Relaxed structures: Ni6SiSb

In Ni6SiSb, every Sb atom was replaced by Ga or As. Each began in the structure of Ni6SiSb, and the atoms and the lattice relaxed within its symmetry.

Ni6SiSb (P4/mmm), relaxed in optB86b-vdW (VASP):
{"group": "P4/mmm", "cell": {"a": 3.616, "c": 7.151}, "sites": [["Ni", "1a", 0, 0, 0], ["Ni", "1b", 0, 0, 0.5], ["Ni", "4i", 0, 0.5, 0.2314], ["Sb", "1d", 0.5, 0.5, 0.5], ["Si", "1c", 0.5, 0.5, 0]]}

Ni6SiSb (P4/mmm), relaxed in r2SCAN+rVV10 (our DFT code):
{"group": "P4/mmm", "cell": {"a": 3.584, "c": 7.088}, "sites": [["Ni", "1a", 0, 0, 0], ["Ni", "1b", 0, 0, 0.5], ["Ni", "4i", 0, 0.5, 0.2318], ["Sb", "1d", 0.5, 0.5, 0.5], ["Si", "1c", 0.5, 0.5, 0]]}

Ni6SiSb (P4/mmm), relaxed in HISS (our DFT code):
{"group": "P4/mmm", "cell": {"a": 3.574, "c": 7.027}, "sites": [["Ni", "1a", 0, 0, 0], ["Ni", "1b", 0, 0, 0.5], ["Ni", "4i", 0, 0.5, 0.2322], ["Sb", "1d", 0.5, 0.5, 0.5], ["Si", "1c", 0.5, 0.5, 0]]}

Ni6SiGa (P4/mmm), spin-polarized, relaxed in r2SCAN (our DFT code):
{"group": "P4/mmm", "cell": {"a": 3.503, "c": 7.001}, "sites": [["Ga", "1d", 0.5, 0.5, 0.5], ["Ni", "1a", 0, 0, 0], ["Ni", "1b", 0, 0, 0.5], ["Ni", "4i", 0, 0.5, 0.2417], ["Si", "1c", 0.5, 0.5, 0]]}

Ni6SiGa (P4/mmm), spin-polarized, relaxed in optB86b-vdW (VASP):
{"group": "P4/mmm", "cell": {"a": 3.521, "c": 7.034}, "sites": [["Ga", "1d", 0.5, 0.5, 0.5], ["Ni", "1a", 0, 0, 0], ["Ni", "1b", 0, 0, 0.5], ["Ni", "4i", 0, 0.5, 0.2421], ["Si", "1c", 0.5, 0.5, 0]]}

Ni6SiGa (P4/mmm), spin-polarized, relaxed in r2SCAN+rVV10 (our DFT code):
{"group": "P4/mmm", "cell": {"a": 3.492, "c": 6.98}, "sites": [["Ga", "1d", 0.5, 0.5, 0.5], ["Ni", "1a", 0, 0, 0], ["Ni", "1b", 0, 0, 0.5], ["Ni", "4i", 0, 0.5, 0.2421], ["Si", "1c", 0.5, 0.5, 0]]}

Ni6SiGa (P4/mmm), spin-polarized, relaxed in TM (VASP):
{"group": "P4/mmm", "cell": {"a": 3.494, "c": 6.99}, "sites": [["Ga", "1d", 0.5, 0.5, 0.5], ["Ni", "1a", 0, 0, 0], ["Ni", "1b", 0, 0, 0.5], ["Ni", "4i", 0, 0.5, 0.2427], ["Si", "1c", 0.5, 0.5, 0]]}

Ni6SiGa (P4/mmm), spin-polarized, relaxed in HSE06 (our DFT code) (doubtful):
{"group": "P4/mmm", "cell": {"a": 3.531, "c": 7.048}, "sites": [["Ga", "1d", 0.5, 0.5, 0.5], ["Ni", "1a", 0, 0, 0], ["Ni", "1b", 0, 0, 0.5], ["Ni", "4i", 0, 0.5, 0.2423], ["Si", "1c", 0.5, 0.5, 0]]}

Ni6SiGa (P4/mmm), spin-polarized, relaxed in HISS (our DFT code) (doubtful):
{"group": "P4/mmm", "cell": {"a": 3.517, "c": 7.017}, "sites": [["Ga", "1d", 0.5, 0.5, 0.5], ["Ni", "1a", 0, 0, 0], ["Ni", "1b", 0, 0, 0.5], ["Ni", "4i", 0, 0.5, 0.2425], ["Si", "1c", 0.5, 0.5, 0]]}

Ni6SiAs (P4/mmm), relaxed in PBEsol (our DFT code):
{"group": "P4/mmm", "cell": {"a": 3.497, "c": 7.01}, "sites": [["As", "1d", 0.5, 0.5, 0.5], ["Ni", "1a", 0, 0, 0], ["Ni", "1b", 0, 0, 0.5], ["Ni", "4i", 0, 0.5, 0.2434], ["Si", "1c", 0.5, 0.5, 0]]}

Ni6SiAs (P4/mmm), relaxed in optB86b-vdW (VASP):
{"group": "P4/mmm", "cell": {"a": 3.527, "c": 7.068}, "sites": [["As", "1d", 0.5, 0.5, 0.5], ["Ni", "1a", 0, 0, 0], ["Ni", "1b", 0, 0, 0.5], ["Ni", "4i", 0, 0.5, 0.2425], ["Si", "1c", 0.5, 0.5, 0]]}

Ni6SiAs (P4/mmm), relaxed in r2SCAN+rVV10 (our DFT code):
{"group": "P4/mmm", "cell": {"a": 3.494, "c": 7.008}, "sites": [["As", "1d", 0.5, 0.5, 0.5], ["Ni", "1a", 0, 0, 0], ["Ni", "1b", 0, 0, 0.5], ["Ni", "4i", 0, 0.5, 0.2429], ["Si", "1c", 0.5, 0.5, 0]]}

Ni6SiAs (P4/mmm), relaxed in TM (VASP):
{"group": "P4/mmm", "cell": {"a": 3.493, "c": 7.003}, "sites": [["As", "1d", 0.5, 0.5, 0.5], ["Ni", "1a", 0, 0, 0], ["Ni", "1b", 0, 0, 0.5], ["Ni", "4i", 0, 0.5, 0.2446], ["Si", "1c", 0.5, 0.5, 0]]}

Ni6SiAs (P4/mmm), relaxed in HSE06 (our DFT code):
{"group": "P4/mmm", "cell": {"a": 3.495, "c": 7.015}, "sites": [["As", "1d", 0.5, 0.5, 0.5], ["Ni", "1a", 0, 0, 0], ["Ni", "1b", 0, 0, 0.5], ["Ni", "4i", 0, 0.5, 0.2438], ["Si", "1c", 0.5, 0.5, 0]]}

Ni6SiAs (P4/mmm), relaxed in HISS (our DFT code):
{"group": "P4/mmm", "cell": {"a": 3.474, "c": 6.974}, "sites": [["As", "1d", 0.5, 0.5, 0.5], ["Ni", "1a", 0, 0, 0], ["Ni", "1b", 0, 0, 0.5], ["Ni", "4i", 0, 0.5, 0.2442], ["Si", "1c", 0.5, 0.5, 0]]}

Ni6SiAs (P4/mmm), held on the lattice of Ni6SiSb, relaxed in r2SCAN (our DFT code):
{"group": "P4/mmm", "cell": {"a": 3.595, "c": 7.11}, "sites": [["As", "1d", 0.5, 0.5, 0.5], ["Ni", "1a", 0, 0, 0], ["Ni", "1b", 0, 0, 0.5], ["Ni", "4i", 0, 0.5, 0.2409], ["Si", "1c", 0.5, 0.5, 0]]}

Ni6SiAs (P4/mmm), held on the lattice of Ni6SiSb, relaxed in PBEsol (our DFT code):
{"group": "P4/mmm", "cell": {"a": 3.586, "c": 7.098}, "sites": [["As", "1d", 0.5, 0.5, 0.5], ["Ni", "1a", 0, 0, 0], ["Ni", "1b", 0, 0, 0.5], ["Ni", "4i", 0, 0.5, 0.242], ["Si", "1c", 0.5, 0.5, 0]]}

Ni6SiAs (P4/mmm), held on the lattice of Ni6SiSb, relaxed in optB86b-vdW (VASP):
{"group": "P4/mmm", "cell": {"a": 3.617, "c": 7.151}, "sites": [["As", "1d", 0.5, 0.5, 0.5], ["Ni", "1a", 0, 0, 0], ["Ni", "1b", 0, 0, 0.5], ["Ni", "4i", 0, 0.5, 0.2409], ["Si", "1c", 0.5, 0.5, 0]]}

Ni6SiAs (P4/mmm), held on the lattice of Ni6SiSb, relaxed in r2SCAN+rVV10 (our DFT code):
{"group": "P4/mmm", "cell": {"a": 3.584, "c": 7.089}, "sites": [["As", "1d", 0.5, 0.5, 0.5], ["Ni", "1a", 0, 0, 0], ["Ni", "1b", 0, 0, 0.5], ["Ni", "4i", 0, 0.5, 0.2414], ["Si", "1c", 0.5, 0.5, 0]]}

Ni6SiAs (P4/mmm), held on the lattice of Ni6SiSb, relaxed in TM (VASP):
{"group": "P4/mmm", "cell": {"a": 3.581, "c": 7.086}, "sites": [["As", "1d", 0.5, 0.5, 0.5], ["Ni", "1a", 0, 0, 0], ["Ni", "1b", 0, 0, 0.5], ["Ni", "4i", 0, 0.5, 0.2436], ["Si", "1c", 0.5, 0.5, 0]]}

Ni6SiAs (P4/mmm), held on the lattice of Ni6SiSb, relaxed in HSE06 (our DFT code):
{"group": "P4/mmm", "cell": {"a": 3.593, "c": 7.077}, "sites": [["As", "1d", 0.5, 0.5, 0.5], ["Ni", "1a", 0, 0, 0], ["Ni", "1b", 0, 0, 0.5], ["Ni", "4i", 0, 0.5, 0.2425], ["Si", "1c", 0.5, 0.5, 0]]}

Ni6SiAs (P4/mmm), held on the lattice of Ni6SiSb, relaxed in HISS (our DFT code):
{"group": "P4/mmm", "cell": {"a": 3.574, "c": 7.027}, "sites": [["As", "1d", 0.5, 0.5, 0.5], ["Ni", "1a", 0, 0, 0], ["Ni", "1b", 0, 0, 0.5], ["Ni", "4i", 0, 0.5, 0.2428], ["Si", "1c", 0.5, 0.5, 0]]}
